Relaxed surfaces of Rb2MgSnS4 (I-42m)

Miller indices refer to the conventional cell with roughly a = 8.0 Å, c = 6.6 Å. A slab's termination, or an adsorbate's site, needn't be the most stable one. Unless it was free, the lattice is the bulk crystal's, which may come from another functional.

A (110) slab (3 Mg, 6 Rb, 12 S and 3 Sn atoms), relaxed in r2SCAN+rVV10:
24
Lattice="6.5461 0 0 -3.1907 5.7159 0 0 0 32.8359" pbc="T T F"
Rb -0.82 4.27 8.208
S 0.884 1.488 8.921
Mg 6.495 0.049 10.768
Sn 1.721 2.825 10.76
S 4.061 3.36 10.793
S 0.922 5.111 10.753
S 0.882 1.473 12.574
Rb 4.117 1.429 13.599
Rb -0.747 4.286 13.586
S 2.554 4.34 14.604
S 2.379 0.46 16.418
S -0.749 2.293 16.418
Mg 1.683 2.86 16.418
Sn -3.183 5.714 16.418
S 2.554 4.34 18.232
Rb 4.117 1.429 19.236
Rb -0.747 4.286 19.25
S 0.882 1.473 20.261
S 4.061 3.36 22.043
Mg 6.495 0.049 22.068
Sn 1.721 2.825 22.075
S 0.922 5.111 22.083
S 0.884 1.488 23.914
Rb -0.82 4.27 24.628

A (101) slab (6 Mg, 12 Rb, 24 S and 6 Sn atoms), relaxed in r2SCAN+rVV10 with the first 24 atoms held:
48
Lattice="7.9837 0 0 0 10.3764 0 0 0 31.1989" pbc="T T F"
S 2.711 0.919 12.548
S 6.703 6.107 12.548
Mg 0 4.026 13.05
Rb 3.992 4.026 13.05
Rb 0 9.214 13.05
Mg 3.992 9.214 13.05
S 6.703 1.944 13.551
S 2.711 7.133 13.551
S 1.281 3.916 15.188
S 5.273 9.104 15.188
Sn 0 1.909 15.599
Rb 3.992 1.909 15.599
Rb 0 7.097 15.599
Sn 3.992 7.097 15.599
S 5.273 5.09 16.011
S 1.281 10.279 16.011
S 6.703 1.874 17.648
S 2.711 7.062 17.648
Rb 0 4.98 18.149
Mg 3.992 4.98 18.149
Mg 0 10.169 18.149
Rb 3.992 10.169 18.149
S 2.711 2.899 18.651
S 6.703 8.087 18.651
Rb 2.014 3.561 7.857
S 2.016 0.361 8.446
S 7.554 6.611 8.364
Mg 0.935 8.615 8.711
S 4.695 2.795 9.614
Rb 4.491 6.244 10.068
Sn 3.652 0.781 10.322
Rb 7.495 1.379 10.443
Sn 0.262 6.176 10.671
S 1.832 7.964 10.755
S 5.224 9.371 10.814
S 1.324 4.06 10.959
S 5.316 4.946 20.239
S 5.824 1.042 20.444
S 1.233 10.012 20.385
Sn 4.254 2.831 20.528
Rb 3.503 7.627 20.756
Sn 7.644 8.225 20.877
Rb 0.499 2.762 21.131
S 0.704 6.212 21.585
Mg 4.927 0.391 22.488
S 3.562 2.396 22.835
S 6.008 8.645 22.753
Rb 6.006 5.445 23.342

A (100) slab (3 Mg, 6 Rb, 12 S and 3 Sn atoms), relaxed in r2SCAN+rVV10:
24
Lattice="6.628 0 0 0 7.9837 0 0 0 26.4458" pbc="T T F"
S 1.593 1.345 7.998
S 5.035 6.639 7.998
Sn 0 0 9.183
Mg 3.314 0 9.183
Rb 0 3.992 9.305
Rb 3.314 3.992 9.263
S 5.026 1.309 10.468
S 1.602 6.675 10.468
S 1.718 2.709 11.945
S 4.91 5.275 11.945
Rb 0 0 13.223
Rb 3.314 0 13.223
Mg 0 3.992 13.223
Sn 3.314 3.992 13.223
S 4.91 2.709 14.501
S 1.718 5.275 14.501
S 1.602 1.309 15.978
S 5.026 6.675 15.978
Rb 0 3.992 17.141
Rb 3.314 3.992 17.183
Sn 0 0 17.263
Mg 3.314 0 17.263
S 5.035 1.345 18.447
S 1.593 6.639 18.447

A (301) slab (5 Mg, 10 Rb, 20 S and 5 Sn atoms), relaxed in r2SCAN+rVV10 with the first 14 atoms held:
40
Lattice="7.9837 0 0 -3.9918 10.7135 0 0 0 28.156" pbc="T T F"
Rb 0 1.387 12.204
Sn 3.992 1.387 12.204
S 5.273 3.347 12.797
S -1.281 6.956 12.889
Mg 0 9.025 13.439
Rb 3.992 9.025 13.439
S 2.711 0.381 13.989
S 1.281 3.989 14.08
Sn 0 5.949 14.674
Rb 3.992 5.949 14.674
S 1.281 7.91 15.267
S 6.703 0.805 15.359
Mg 0 2.874 15.908
Rb 3.992 2.874 15.908
Rb 4.157 2.706 7.6
S 2.354 8.39 8.052
S 5.12 5.562 9.136
S 6.693 1.998 9.165
Mg 2.921 10.443 9.285
Rb -0.369 7.947 9.636
Sn 3.736 7.43 9.739
S -3.066 9.423 10.408
S 2.628 2.384 10.515
Rb -0.096 4.471 10.679
Mg 3.95 4.427 11.001
S 2.554 6.407 11.596
S 1.284 10.116 11.653
S -1.252 4.884 16.586
S -2.556 8.637 16.567
Sn -3.908 10.56 17.083
Rb 0.108 10.497 17.179
S 1.384 1.779 17.682
S 3.139 5.547 17.834
Rb 0.463 7.13 18.424
Mg 4.255 7.673 18.491
Sn 5.168 4.738 18.778
S 2.872 9.63 18.998
S 5.323 2.474 19.151
S -2.205 6.57 20.139
Rb 0.046 1.627 20.559

A (213) slab (6 Mg, 12 Rb, 24 S and 6 Sn atoms), relaxed in r2SCAN+rVV10 with the first 19 atoms held:
48
Lattice="6.5461 0 0 -1.6777 17.1753 0 0 0 27.2909" pbc="T T F"
S 5.902 0.114 11.707
Rb 2.599 1.119 11.826
Mg 5.033 9.707 11.826
Rb 2.599 6.685 12.765
Sn 5.033 15.273 12.765
S -0.645 7.674 12.983
S 4.28 3.758 13.15
S 0.859 15.196 13.22
S -0.645 11.247 13.586
Mg 0.165 3.664 13.705
Rb 2.599 12.252 13.705
Rb 4.277 0.643 14.644
Sn 0.165 9.231 14.644
S 1.033 1.632 14.862
S 4.28 14.891 15.029
S 2.536 9.154 15.099
S 1.033 5.205 15.465
Rb 4.277 6.21 15.583
Mg 0.165 14.798 15.583
Rb -0.292 13.578 7.423
S 2.907 12.499 7.764
Rb 1.233 1.859 8.728
S 0.854 15.955 9.249
S 4.519 2.318 9.409
Rb 0.934 7.146 9.624
S -0.624 10.419 9.581
Sn 3.769 11.359 9.551
S 4.346 6.271 10.023
Mg 2.977 15.91 10.121
Sn 5.031 4.147 10.829
Rb 0.791 13.031 10.791
S 4.102 13.78 10.998
S 2.652 10.078 11.218
S 0.889 4.097 11.387
Sn 1.727 3.159 16.525
S 1.163 12.757 16.631
Mg 1.64 7.603 16.846
S -0.554 8.641 16.902
Rb 4.505 11.488 16.913
S 4.043 3.27 17.206
S 1.158 16.408 17.234
Sn 2.42 14.464 17.627
Rb 6.154 0.341 18.005
S 0.754 3.279 18.776
Mg 2.77 4.556 18.815
S 2.76 6.879 18.851
S 4.285 14.268 18.896
Rb -0.542 6.474 19.386

A (112) slab (8 Mg, 16 Rb, 32 S and 8 Sn atoms), relaxed in r2SCAN+rVV10 with the first 24 atoms held:
64
Lattice="13.051 0 0 6.4842 11.3263 0 0 0 27.3318" pbc="T T F"
Rb 2.904 0.619 12.237
Rb 7.788 3.45 12.237
Rb 12.672 6.282 12.237
Rb 17.555 9.114 12.237
S 8.57 0.086 12.287
S 15.203 3.932 12.287
S 5.286 5.749 12.287
S 11.919 9.595 12.287
S 11.073 3.412 13.104
S 7.789 9.075 13.104
Mg 12.292 1.309 13.666
Sn 4.125 4.14 13.666
Mg 9.009 6.972 13.666
Sn 13.893 9.804 13.666
S 5.315 2.089 14.127
S 15.082 7.752 14.127
S 1.244 1.466 15.145
Rb 8.629 1.999 15.095
Rb 13.513 4.831 15.095
S 7.877 5.312 15.145
S 11.012 7.129 15.145
Rb 5.346 7.662 15.095
Rb 10.23 10.494 15.095
S 17.645 10.975 15.145
Sn 16.595 7.487 8.202
S 3.895 5.134 8.524
S 6.122 0.413 8.742
Rb 2.333 2.438 8.943
Rb 7.049 4.796 8.952
Rb 15.83 10.958 9.007
Rb 11.922 8.071 9.165
S 6.099 8.303 9.448
S 9.437 2.674 9.522
S 9.183 10.115 9.502
Mg 6.839 10.568 9.543
S 12.919 4.497 9.591
S 5.396 1.954 10.075
S 15.216 7.814 10.236
Sn 11.419 3.064 10.686
Mg 16.259 5.641 10.832
Sn 8.181 8.344 10.855
Mg 6.463 0.089 11.098
S 12.58 0.811 11.109
S 9.392 6.349 11.204
S 13.585 10.48 15.969
S 3.741 4.696 16.07
S 7.873 8.987 16.216
Mg 4.588 2.42 16.418
Sn 6.653 11.023 16.367
Mg 14.848 8.38 16.48
Sn 9.736 5.735 16.669
S 10.673 3.655 17.306
S 13.772 6.643 17.87
S 16.935 8.393 17.88
S 3.875 0.906 18.134
Rb 9.75 0.353 18.238
Rb 6.502 4.86 18.316
Rb 11.557 9.062 18.285
S 5.873 1.702 18.355
Rb 13.956 3.026 18.36
Sn 16.068 6.206 18.525
Mg 7.566 8.845 18.508
S 9 6.884 18.809
S 6.563 11.1 18.789

A (314) slab (8 Mg, 16 Rb, 32 S and 8 Sn atoms), relaxed in r2SCAN+rVV10 with the first 24 atoms held:
64
Lattice="6.5461 0 0 3.1907 23.2934 0 0 0 27.8741" pbc="T T F"
S 0.859 3.256 12.06
S 9.092 22.583 12.106
Rb 2.599 0.282 12.305
Rb 7.467 11.928 12.305
S 2.602 8.979 12.453
S 4.224 12.896 12.602
Mg 5.033 8.841 12.998
Sn 3.355 20.488 12.998
S 5.727 20.375 13.445
S 4.224 16.409 13.491
Rb 2.599 5.754 13.69
Rb 7.467 17.401 13.69
S 4.28 2.805 13.838
S 5.902 6.722 13.987
Mg 6.711 2.667 14.383
Sn 5.033 14.314 14.383
S 7.405 14.201 14.83
S 5.902 10.235 14.876
Rb 2.599 11.227 15.076
Rb 7.467 22.874 15.076
S 9.148 19.925 15.223
S 1.033 0.548 15.373
Sn 6.711 8.14 15.768
Mg 5.033 19.787 15.768
Rb 4.616 19.206 7.498
S 7.806 18.028 7.736
Rb 5.86 13.035 9.098
Rb 1.26 1.266 9.243
S 2.634 11.712 9.258
S 4.292 15.939 9.441
Sn 8.688 16.928 9.545
S 5.715 21.448 9.496
S 4.53 1.544 9.984
Mg 7.849 21.467 10.343
Rb 7.386 6.303 10.636
S 5.825 9.586 10.7
Sn 3.568 10.169 10.652
S 4.258 5.43 10.807
Rb 5.688 18.458 10.844
S 7.603 15.403 11.036
S 8.974 19.184 11.038
Sn 5.002 3.301 11.528
Mg 3.456 15.007 11.621
S 2.551 7.88 16.139
S 1.154 4.161 16.227
Rb 4.527 4.876 16.441
S 4.257 13.585 16.52
Mg 6.566 12.79 16.741
S 6.002 17.671 16.673
Rb 2.775 16.344 16.973
Sn 1.712 1.988 17.137
S 5.982 21.269 17.551
Mg 1.682 6.319 17.818
S 4.013 1.919 17.854
S 5.995 7.336 17.938
Sn 7.193 19.283 17.886
S 7.637 11.329 18.087
Rb 4.278 10.291 18.38
Rb 9.325 22.338 18.441
S 9.083 19.029 19.099
S 0.7 1.983 19.363
Mg 2.783 3.159 19.549
S 2.805 5.463 19.788
Rb 6.039 5.282 20.437
